Relaxed structures from a DFT study of these cases:
- H2 adsorbed on a full inhibitor layer of CF3COOH (bound by CF3COOH + OH* → C2O2F3* + H2O; 3.6 per nm²) on amorphous Al2O3 with 7.2 OH per nm²
- the reaction C2F3O2* + H2 → CF3COOH + H* at a full inhibitor layer of CF3COOH (bound by CF3COOH + OH* → C2O2F3* + H2O; 3.6 per nm²) on amorphous Al2O3 with 7.2 OH per nm²

They can include metastable forms and reference structures, such as a clean host or a free molecule. Learned potentials proposed many of the starting structures, and made any amorphous part.

A slab (Al36C8F12H10O65), relaxed in r2SCAN+rVV10 with the first 52 atoms held:
131
Lattice="10.3634 0 0 -0.0736 10.699 0 0 0 30" pbc="T T F"
H 0.559 4.656 6
H 9.607 0.713 6.199
H 5.632 10.403 6.731
O 0.467 5.129 6.829
O 9.748 10.666 6.761
H 9.216 6.821 7.071
O 5.081 10.394 7.52
H 5.85 3.325 7.611
H 1.074 0.032 7.696
O 8.667 6.339 7.703
O 9.895 2.857 7.856
O 7.309 9.059 7.923
O 7.394 1.112 8.008
O 5.21 2.731 8.013
O 2.407 3.369 8.13
Al 9.449 4.684 8.081
Al 1.776 5.05 8.104
O 2.843 6.349 8.106
Al 8.641 10.293 8.097
O 1.708 0.529 8.281
Al 1.059 2.227 8.485
Al 5.694 1.061 8.626
O 7.882 4.029 8.639
O 9.609 8.793 8.656
Al 8.473 2.212 8.85
Al 5.698 9.097 8.78
Al 8.071 7.672 8.858
O 3.776 9.044 9.201
Al 3.864 3.176 9.336
O 0.419 4.942 9.326
O 9.387 0.712 9.424
Al 3.141 7.388 9.432
O 4.031 1.361 9.509
O 6.329 7.542 9.528
Al 2.936 10.63 9.5
O 5.972 10.427 9.972
Al 6.879 4.149 10.114
O 0.801 2.328 10.245
O 5.134 4.168 10.174
Al 10.305 8.272 10.16
O 1.593 7.613 10.329
O 9.011 7.104 10.36
O 7.605 2.534 10.503
O 2.728 4.054 10.619
Al 0.226 0.58 10.739
O 4.096 6.629 10.674
Al 0.954 4.024 10.781
O 1.936 10.629 10.955
O 7.274 5.504 11.122
Al 5.875 6.843 11.183
O 9.971 9.604 11.252
Al 4.009 4.947 11.604
Al 5.901 10.121 11.638
Al 8.886 5.935 11.693
O 10.062 4.564 11.938
Al 8.039 1.812 12.108
Al 1.985 7.283 12.076
O 6.393 8.441 12.172
O 9.754 1.281 12.276
O 4.395 10.519 12.49
O 6.888 0.551 12.589
O 2.483 5.662 12.564
O 5.236 5.979 12.624
O 0.279 7.46 12.677
Al 2.547 10.411 12.683
O 4.497 3.603 12.798
Al 10.09 9.163 12.902
O 2.748 8.539 13.049
O 2.32 1.454 13.226
O 7.612 3.143 13.155
O 8.629 5.965 13.49
O 0.886 10.228 13.561
Al 3.513 2.542 13.779
Al 6.016 3.354 13.776
Al 9.701 4.366 13.779
Al 7.087 8.482 13.839
Al 0.44 1.206 13.871
Al 5.344 0.218 14.026
O 8.828 8.672 14
O 0.215 2.913 14.343
Al 2.273 5.415 14.298
Al 5.151 6.153 14.33
O 5.077 1.904 14.478
O 0.571 5.519 14.516
Al 9.997 7.058 14.46
H 1.613 3.365 14.76
O 2.585 3.72 14.774
O 6.515 7.144 14.8
O 6.571 9.923 14.765
O 6.054 4.721 14.918
O 3.509 6.588 14.875
Al 2.823 8.361 14.899
O 3.804 10.014 14.891
O 9.142 1.007 15.09
Al 7.664 5.645 15.085
O 1.03 8.033 15.206
O 8.688 4.196 15.311
O 1.459 0.987 15.74
Al 7.932 10.557 15.722
Al 9.365 2.657 15.821
H 3.68 10.364 15.787
O 8.898 6.724 15.912
H 0.883 8.18 16.189
H 8.64 7.503 16.431
O 3.144 8.487 16.742
C 1.315 1.677 16.761
O 6.932 0.774 16.903
O 8.489 9.279 16.86
O 0.406 2.52 17.003
F 3.544 1.098 17.317
O 8.157 2.608 17.267
C 7.24 1.82 17.537
O 1.139 8.394 17.75
C 2.366 8.442 17.756
C 2.374 1.499 17.872
C 8.958 9.7 18.017
O 9.44 0.114 18.237
F 5.452 3.113 18.305
F 2.595 2.624 18.532
F 1.992 0.553 18.731
C 6.346 2.203 18.735
F 8.909 7.409 18.727
C 3.13 8.409 19.1
F 4.117 9.312 19.114
F 5.692 1.152 19.214
F 3.681 7.19 19.248
C 8.8 8.671 19.158
F 7.069 2.748 19.705
F 7.555 8.827 19.654
F 2.326 8.636 20.129
F 9.67 8.878 20.13

A slab (Al36C8F12H12O65), relaxed in r2SCAN+rVV10 with the first 52 atoms held:
133
Lattice="10.3634 0 0 -0.0736 10.699 0 0 0 30" pbc="T T F"
H 0.559 4.656 6
H 9.607 0.713 6.199
H 5.632 10.403 6.731
O 0.467 5.129 6.829
O 9.748 10.666 6.761
H 9.216 6.821 7.071
O 5.081 10.394 7.52
H 5.85 3.325 7.611
H 1.074 0.032 7.696
O 8.667 6.339 7.703
O 9.895 2.857 7.856
O 7.309 9.059 7.923
O 7.394 1.112 8.008
O 5.21 2.731 8.013
O 2.407 3.369 8.13
Al 9.449 4.684 8.081
Al 1.776 5.05 8.104
O 2.843 6.349 8.106
Al 8.641 10.293 8.097
O 1.708 0.529 8.281
Al 1.059 2.227 8.485
Al 5.694 1.061 8.626
O 7.882 4.029 8.639
O 9.609 8.793 8.656
Al 8.473 2.212 8.85
Al 5.698 9.097 8.78
Al 8.071 7.672 8.858
O 3.776 9.044 9.201
Al 3.864 3.176 9.336
O 0.419 4.942 9.326
O 9.387 0.712 9.424
Al 3.141 7.388 9.432
O 4.031 1.361 9.509
O 6.329 7.542 9.528
Al 2.936 10.63 9.5
O 5.972 10.427 9.972
Al 6.879 4.149 10.114
O 0.801 2.328 10.245
O 5.134 4.168 10.174
Al 10.305 8.272 10.16
O 1.593 7.613 10.329
O 9.011 7.104 10.36
O 7.605 2.534 10.503
O 2.728 4.054 10.619
Al 0.226 0.58 10.739
O 4.096 6.629 10.674
Al 0.954 4.024 10.781
O 1.936 10.629 10.955
O 7.274 5.504 11.122
Al 5.875 6.843 11.183
O 9.971 9.604 11.252
Al 4.009 4.947 11.604
Al 5.901 10.121 11.638
Al 8.886 5.935 11.692
O 10.061 4.563 11.936
Al 8.038 1.812 12.108
Al 1.987 7.28 12.076
O 6.392 8.442 12.172
O 9.753 1.281 12.276
O 4.394 10.52 12.49
O 6.886 0.552 12.59
O 2.486 5.662 12.57
O 5.238 5.979 12.623
O 0.28 7.459 12.674
Al 2.546 10.41 12.683
O 4.499 3.602 12.795
Al 10.092 9.161 12.902
O 2.747 8.54 13.048
O 2.319 1.453 13.225
O 7.613 3.142 13.157
O 8.628 5.964 13.489
O 0.885 10.229 13.561
Al 3.514 2.542 13.776
Al 6.017 3.354 13.776
Al 9.701 4.365 13.777
Al 7.088 8.483 13.839
Al 0.44 1.207 13.869
Al 5.345 0.218 14.025
O 8.829 8.669 13.998
O 0.212 2.912 14.344
Al 2.274 5.417 14.308
Al 5.154 6.155 14.328
O 5.077 1.904 14.477
O 0.569 5.519 14.51
Al 9.996 7.058 14.456
H 1.618 3.365 14.763
O 2.588 3.719 14.772
O 6.518 7.145 14.8
O 6.571 9.924 14.765
O 6.055 4.722 14.917
O 3.515 6.593 14.873
Al 2.825 8.361 14.898
O 3.804 10.013 14.892
O 9.139 1.005 15.092
Al 7.665 5.646 15.085
O 1.03 8.033 15.2
O 8.69 4.198 15.313
O 1.461 0.99 15.742
Al 7.926 10.56 15.727
Al 9.362 2.657 15.819
H 3.678 10.365 15.786
O 8.902 6.723 15.913
H 0.874 8.216 16.175
H 8.642 7.505 16.427
O 3.137 8.482 16.744
C 1.312 1.679 16.764
O 6.923 0.78 16.902
O 8.483 9.279 16.862
O 0.399 2.517 17.005
H 1.468 5.509 17.185
F 3.533 1.08 17.334
O 8.151 2.612 17.263
H 2.194 5.442 17.347
C 7.233 1.827 17.535
O 1.122 8.479 17.734
C 2.349 8.478 17.751
C 2.369 1.511 17.878
C 8.941 9.699 18.024
O 9.407 0.117 18.254
F 5.442 3.118 18.295
F 2.605 2.651 18.51
C 6.339 2.215 18.731
F 8.941 7.401 18.719
F 1.973 0.594 18.762
C 3.102 8.427 19.101
F 4.094 9.326 19.129
F 5.69 1.166 19.219
F 3.646 7.205 19.244
C 8.794 8.659 19.155
F 7.539 8.778 19.636
F 7.062 2.771 19.695
F 2.292 8.651 20.126
F 9.646 8.88 20.14

A slab (Al36C8F12H12O65), relaxed in r2SCAN+rVV10 with the first 52 atoms held:
133
Lattice="10.3634 0 0 -0.0736 10.699 0 0 0 30" pbc="T T F"
H 0.559 4.656 6
H 9.607 0.713 6.199
H 5.632 10.403 6.731
O 0.467 5.129 6.829
O 9.748 10.666 6.761
H 9.216 6.821 7.071
O 5.081 10.394 7.52
H 5.85 3.325 7.611
H 1.074 0.032 7.696
O 8.667 6.339 7.703
O 9.895 2.857 7.856
O 7.309 9.059 7.923
O 7.394 1.112 8.008
O 5.21 2.731 8.013
O 2.407 3.369 8.13
Al 9.449 4.684 8.081
Al 1.776 5.05 8.104
O 2.843 6.349 8.106
Al 8.641 10.293 8.097
O 1.708 0.529 8.281
Al 1.059 2.227 8.485
Al 5.694 1.061 8.626
O 7.882 4.029 8.639
O 9.609 8.793 8.656
Al 8.473 2.212 8.85
Al 5.698 9.097 8.78
Al 8.071 7.672 8.858
O 3.776 9.044 9.201
Al 3.864 3.176 9.336
O 0.419 4.942 9.326
O 9.387 0.712 9.424
Al 3.141 7.388 9.432
O 4.031 1.361 9.509
O 6.329 7.542 9.528
Al 2.936 10.63 9.5
O 5.972 10.427 9.972
Al 6.879 4.149 10.114
O 0.801 2.328 10.245
O 5.134 4.168 10.174
Al 10.305 8.272 10.16
O 1.593 7.613 10.329
O 9.011 7.104 10.36
O 7.605 2.534 10.503
O 2.728 4.054 10.619
Al 0.226 0.58 10.739
O 4.096 6.629 10.674
Al 0.954 4.024 10.781
O 1.936 10.629 10.955
O 7.274 5.504 11.122
Al 5.875 6.843 11.183
O 9.971 9.604 11.252
Al 4.009 4.947 11.604
Al 5.903 10.12 11.638
Al 8.885 5.937 11.698
O 10.061 4.565 11.939
Al 8.042 1.812 12.107
Al 1.986 7.282 12.074
O 6.394 8.44 12.174
O 9.756 1.28 12.276
O 4.396 10.519 12.488
O 6.887 0.553 12.589
O 2.484 5.662 12.563
O 5.235 5.98 12.623
O 0.279 7.461 12.675
Al 2.548 10.41 12.682
O 4.501 3.599 12.792
Al 10.09 9.164 12.902
O 2.75 8.538 13.046
O 2.321 1.454 13.227
O 7.626 3.142 13.159
O 8.625 5.964 13.499
O 0.887 10.229 13.561
Al 3.517 2.541 13.777
Al 6.023 3.353 13.769
Al 9.69 4.364 13.782
Al 7.088 8.475 13.842
Al 0.442 1.207 13.87
Al 5.347 0.217 14.023
O 8.828 8.677 14
O 0.208 2.911 14.346
Al 2.275 5.414 14.296
Al 5.157 6.149 14.329
O 5.082 1.904 14.475
O 0.572 5.514 14.512
Al 10.002 7.054 14.452
H 1.619 3.364 14.763
O 2.588 3.719 14.772
O 6.515 7.144 14.813
O 6.571 9.92 14.764
O 6.056 4.715 14.907
O 3.513 6.585 14.873
Al 2.829 8.358 14.894
O 3.805 10.013 14.888
O 9.141 1.002 15.095
Al 7.662 5.649 15.129
O 1.038 8.03 15.2
O 8.69 4.199 15.328
O 1.459 0.985 15.742
Al 7.932 10.55 15.721
Al 9.365 2.654 15.822
H 3.679 10.362 15.784
O 8.923 6.737 15.908
H 0.889 8.174 16.181
H 8.672 7.516 16.431
O 3.151 8.481 16.739
C 1.308 1.665 16.769
O 6.928 0.766 16.904
O 8.485 9.275 16.866
O 0.399 2.508 17.011
F 3.526 1.058 17.344
O 8.147 2.605 17.264
C 7.228 1.818 17.53
H 6.976 5.22 17.459
H 6.825 5.952 17.49
O 1.148 8.387 17.752
C 2.375 8.431 17.754
C 2.356 1.476 17.888
C 8.948 9.695 18.026
F 5.399 3.083 18.235
O 9.424 0.11 18.252
F 2.586 2.601 18.546
F 1.956 0.539 18.749
C 6.315 2.217 18.708
F 8.918 7.399 18.729
C 3.145 8.386 19.094
F 4.122 9.301 19.118
F 5.688 1.168 19.224
F 3.713 7.172 19.221
C 8.793 8.66 19.161
F 7.542 8.799 19.648
F 7.012 2.824 19.66
F 2.344 8.587 20.131
F 9.653 8.872 20.14

A slab (Al36C8F12H10O65), relaxed in r2SCAN+rVV10 with the first 52 atoms held:
131
Lattice="10.3634 0 0 -0.0736 10.699 0 0 0 30" pbc="T T F"
H 0.559 4.656 6
H 9.607 0.713 6.199
H 5.632 10.403 6.731
O 0.467 5.129 6.829
O 9.748 10.666 6.761
H 9.216 6.821 7.071
O 5.081 10.394 7.52
H 5.85 3.325 7.611
H 1.074 0.032 7.696
O 8.667 6.339 7.703
O 9.895 2.857 7.856
O 7.309 9.059 7.923
O 7.394 1.112 8.008
O 5.21 2.731 8.013
O 2.407 3.369 8.13
Al 9.449 4.684 8.081
Al 1.776 5.05 8.104
O 2.843 6.349 8.106
Al 8.641 10.293 8.097
O 1.708 0.529 8.281
Al 1.059 2.227 8.485
Al 5.694 1.061 8.626
O 7.882 4.029 8.639
O 9.609 8.793 8.656
Al 8.473 2.212 8.85
Al 5.698 9.097 8.78
Al 8.071 7.672 8.858
O 3.776 9.044 9.201
Al 3.864 3.176 9.336
O 0.419 4.942 9.326
O 9.387 0.712 9.424
Al 3.141 7.388 9.432
O 4.031 1.361 9.509
O 6.329 7.542 9.528
Al 2.936 10.63 9.5
O 5.972 10.427 9.972
Al 6.879 4.149 10.114
O 0.801 2.328 10.245
O 5.134 4.168 10.174
Al 10.305 8.272 10.16
O 1.593 7.613 10.329
O 9.011 7.104 10.36
O 7.605 2.534 10.503
O 2.728 4.054 10.619
Al 0.226 0.58 10.739
O 4.096 6.629 10.674
Al 0.954 4.024 10.781
O 1.936 10.629 10.955
O 7.274 5.504 11.122
Al 5.875 6.843 11.183
O 9.971 9.604 11.252
Al 4.009 4.947 11.604
Al 5.906 10.122 11.637
Al 8.882 5.93 11.695
O 10.064 4.563 11.942
Al 8.04 1.813 12.111
Al 1.989 7.283 12.077
O 6.394 8.442 12.17
O 9.756 1.275 12.284
O 4.392 10.526 12.471
O 6.892 0.55 12.588
O 2.471 5.656 12.555
O 5.243 5.972 12.617
O 0.297 7.481 12.706
Al 2.547 10.411 12.692
O 4.49 3.608 12.795
Al 10.075 9.175 12.901
O 2.763 8.539 13.042
O 2.303 1.462 13.218
O 7.611 3.141 13.159
O 8.637 5.969 13.491
O 0.884 10.215 13.575
Al 3.5 2.549 13.77
Al 6.012 3.356 13.771
Al 9.706 4.372 13.789
Al 7.086 8.488 13.838
Al 0.449 1.208 13.873
Al 5.311 0.227 14.015
O 8.828 8.668 14.003
Al 2.272 5.413 14.294
Al 5.165 6.142 14.324
O 0.195 2.906 14.367
O 5.063 1.912 14.467
O 0.571 5.524 14.525
Al 10.008 7.073 14.471
H 1.62 3.362 14.798
O 2.582 3.719 14.778
O 3.524 6.568 14.832
O 6.522 7.144 14.792
O 6.521 9.918 14.755
O 3.713 10.093 14.843
O 6.067 4.717 14.916
Al 2.865 8.369 14.879
O 9.083 1.013 15.115
Al 7.669 5.657 15.091
O 8.696 4.217 15.323
O 1.094 7.985 15.295
O 1.411 0.952 15.712
H 3.536 10.469 15.72
Al 7.823 10.62 15.741
Al 9.337 2.66 15.826
O 8.899 6.75 15.924
H 1.157 7.62 16.213
H 8.594 7.554 16.374
O 3.414 8.419 16.651
O 6.767 0.891 16.814
C 1.207 1.526 16.795
O 8.373 9.328 16.859
O 0.329 2.393 17.056
O 8.069 2.66 17.235
C 7.065 1.962 17.417
F 3.354 0.791 17.469
O 2.124 6.803 17.526
C 3.145 7.466 17.474
F 5.017 3.044 17.736
F 5.254 6.447 17.653
C 2.125 1.083 17.956
C 8.779 9.696 18.054
O 9.03 0.132 18.418
C 6.022 2.478 18.432
C 4.339 7.128 18.397
F 1.566 10.659 18.501
F 10.195 7.9 18.589
F 2.255 2.003 18.892
F 8.067 7.585 18.887
F 4.939 8.225 18.864
C 9.052 8.491 18.978
F 5.53 1.481 19.161
F 6.541 3.394 19.236
F 3.992 6.359 19.417
F 9.174 8.866 20.24

A slab (Al36C6F9H11O63), relaxed in r2SCAN+rVV10 with the first 52 atoms held:
125
Lattice="10.3634 0 0 -0.0736 10.699 0 0 0 30" pbc="T T F"
H 0.559 4.656 6
H 9.607 0.713 6.199
H 5.632 10.403 6.731
O 0.467 5.129 6.829
O 9.748 10.666 6.761
H 9.216 6.821 7.071
O 5.081 10.394 7.52
H 5.85 3.325 7.611
H 1.074 0.032 7.696
O 8.667 6.339 7.703
O 9.895 2.857 7.856
O 7.309 9.059 7.923
O 7.394 1.112 8.008
O 5.21 2.731 8.013
O 2.407 3.369 8.13
Al 9.449 4.684 8.081
Al 1.776 5.05 8.104
O 2.843 6.349 8.106
Al 8.641 10.293 8.097
O 1.708 0.529 8.281
Al 1.059 2.227 8.485
Al 5.694 1.061 8.626
O 7.882 4.029 8.639
O 9.609 8.793 8.656
Al 8.473 2.212 8.85
Al 5.698 9.097 8.78
Al 8.071 7.672 8.858
O 3.776 9.044 9.201
Al 3.864 3.176 9.336
O 0.419 4.942 9.326
O 9.387 0.712 9.424
Al 3.141 7.388 9.432
O 4.031 1.361 9.509
O 6.329 7.542 9.528
Al 2.936 10.63 9.5
O 5.972 10.427 9.972
Al 6.879 4.149 10.114
O 0.801 2.328 10.245
O 5.134 4.168 10.174
Al 10.305 8.272 10.16
O 1.593 7.613 10.329
O 9.011 7.104 10.36
O 7.605 2.534 10.503
O 2.728 4.054 10.619
Al 0.226 0.58 10.739
O 4.096 6.629 10.674
Al 0.954 4.024 10.781
O 1.936 10.629 10.955
O 7.274 5.504 11.122
Al 5.875 6.843 11.183
O 9.971 9.604 11.252
Al 4.009 4.947 11.604
Al 5.901 10.124 11.636
Al 8.885 5.932 11.688
O 10.056 4.56 11.934
Al 8.04 1.814 12.107
Al 1.989 7.289 12.083
O 6.387 8.442 12.168
O 9.753 1.281 12.276
O 4.394 10.526 12.472
O 6.887 0.554 12.592
O 2.473 5.659 12.556
O 5.239 5.975 12.622
O 0.28 7.462 12.686
Al 2.55 10.403 12.7
O 4.493 3.603 12.792
Al 10.082 9.163 12.902
O 2.745 8.536 13.074
O 2.311 1.456 13.223
O 7.623 3.152 13.153
O 8.619 5.96 13.486
O 0.875 10.225 13.569
Al 3.512 2.541 13.775
Al 6.018 3.36 13.764
Al 9.683 4.354 13.771
Al 7.073 8.48 13.834
Al 0.446 1.209 13.862
Al 5.335 0.232 14.016
O 8.814 8.657 13.99
O 0.195 2.907 14.346
Al 2.262 5.407 14.29
Al 5.138 6.146 14.328
Al 9.976 7.042 14.446
O 5.088 1.92 14.469
O 0.556 5.507 14.51
H 1.609 3.355 14.761
O 2.575 3.711 14.769
O 6.504 7.143 14.799
O 6.556 9.92 14.763
O 6.052 4.718 14.914
O 3.503 6.55 14.871
Al 2.84 8.367 14.949
O 3.791 10.099 14.85
O 9.113 1.015 15.101
Al 7.65 5.642 15.078
O 1 8.007 15.224
O 8.68 4.203 15.319
O 1.429 0.987 15.732
Al 7.892 10.58 15.718
Al 9.348 2.661 15.818
H 3.627 10.409 15.753
O 8.878 6.724 15.919
H 0.918 8.06 16.186
H 8.587 7.538 16.359
H 3.046 8.529 16.543
C 1.282 1.657 16.766
O 8.567 9.316 16.818
O 6.9 0.77 16.918
O 0.379 2.505 17.017
F 3.543 1.226 17.296
O 8.122 2.613 17.263
C 7.214 1.82 17.545
C 2.333 1.417 17.872
C 9.15 9.708 17.926
F 0.378 7.97 18.145
O 9.386 0.148 18.284
F 5.461 3.13 18.387
F 2.032 0.31 18.555
F 2.432 2.434 18.714
C 6.344 2.191 18.766
C 9.672 8.523 18.771
F 8.74 7.571 18.897
F 5.678 1.14 19.231
F 7.099 2.69 19.739
F 10.056 8.915 19.971

A slab (Al36C6F9H11O63), relaxed in r2SCAN+rVV10 with the first 52 atoms held:
125
Lattice="10.3634 0 0 -0.0736 10.699 0 0 0 30" pbc="T T F"
H 0.559 4.656 6
H 9.607 0.713 6.198
H 5.632 10.403 6.731
O 0.467 5.129 6.828
O 9.748 10.666 6.761
H 9.216 6.821 7.071
O 5.081 10.394 7.52
H 5.85 3.325 7.611
H 1.074 0.032 7.696
O 8.667 6.339 7.703
O 9.895 2.857 7.856
O 7.309 9.059 7.923
O 7.394 1.112 8.008
O 5.21 2.731 8.013
O 2.407 3.369 8.13
Al 9.449 4.684 8.081
Al 1.776 5.05 8.104
O 2.843 6.349 8.106
Al 8.641 10.293 8.097
O 1.708 0.529 8.281
Al 1.059 2.227 8.485
Al 5.694 1.061 8.626
O 7.882 4.029 8.639
O 9.609 8.793 8.656
Al 8.473 2.212 8.85
Al 5.698 9.097 8.78
Al 8.071 7.672 8.858
O 3.776 9.044 9.201
Al 3.864 3.176 9.336
O 0.419 4.942 9.326
O 9.387 0.712 9.424
Al 3.141 7.388 9.432
O 4.031 1.361 9.509
O 6.329 7.542 9.528
Al 2.936 10.63 9.5
O 5.972 10.427 9.972
Al 6.879 4.149 10.114
O 0.801 2.328 10.245
O 5.134 4.168 10.174
Al 10.305 8.272 10.16
O 1.593 7.613 10.329
O 9.011 7.104 10.36
O 7.605 2.534 10.503
O 2.728 4.054 10.619
Al 0.226 0.58 10.739
O 4.096 6.629 10.674
Al 0.954 4.024 10.781
O 1.936 10.629 10.955
O 7.274 5.504 11.122
Al 5.875 6.843 11.183
O 9.971 9.604 11.252
Al 4.009 4.947 11.604
Al 5.9 10.124 11.636
Al 8.886 5.932 11.688
O 10.057 4.56 11.935
Al 8.039 1.813 12.107
Al 1.99 7.289 12.083
O 6.386 8.442 12.168
O 9.752 1.281 12.276
O 4.394 10.527 12.472
O 6.888 0.553 12.591
O 2.474 5.659 12.556
O 5.239 5.975 12.622
O 0.281 7.462 12.686
Al 2.55 10.403 12.7
O 4.492 3.604 12.791
Al 10.082 9.163 12.902
O 2.745 8.536 13.074
O 2.309 1.458 13.221
O 7.619 3.15 13.153
O 8.62 5.96 13.485
O 0.875 10.226 13.569
Al 3.51 2.541 13.774
Al 6.016 3.36 13.764
Al 9.687 4.357 13.773
Al 7.073 8.481 13.833
Al 0.447 1.211 13.86
Al 5.333 0.231 14.016
O 8.815 8.657 13.989
O 0.195 2.907 14.347
Al 2.263 5.408 14.291
Al 5.139 6.146 14.328
Al 9.976 7.044 14.446
O 5.086 1.92 14.469
O 0.557 5.509 14.512
H 1.611 3.356 14.765
O 2.576 3.712 14.77
O 6.505 7.143 14.798
O 6.554 9.92 14.763
O 3.788 10.099 14.85
O 6.051 4.718 14.914
O 3.504 6.552 14.871
Al 2.84 8.369 14.949
O 9.112 1.014 15.102
Al 7.65 5.642 15.077
O 1 8.009 15.225
O 8.681 4.204 15.318
O 1.433 0.989 15.734
Al 7.887 10.584 15.72
Al 9.347 2.661 15.818
H 3.624 10.409 15.753
O 8.878 6.725 15.918
H 0.918 8.064 16.187
H 8.585 7.538 16.359
H 3.045 8.531 16.543
C 1.282 1.655 16.768
O 8.559 9.319 16.82
O 6.892 0.778 16.912
O 0.376 2.501 17.018
F 3.528 1.165 17.322
O 8.12 2.615 17.261
C 7.208 1.827 17.54
C 2.323 1.414 17.884
C 9.132 9.707 17.933
F 0.38 7.991 18.151
O 9.357 0.147 18.3
F 5.426 3.111 18.355
F 1.982 0.341 18.602
F 2.451 2.455 18.692
C 6.332 2.203 18.754
C 9.66 8.522 18.772
F 8.741 7.555 18.879
F 5.691 1.146 19.242
F 7.074 2.741 19.716
F 10.026 8.906 19.98
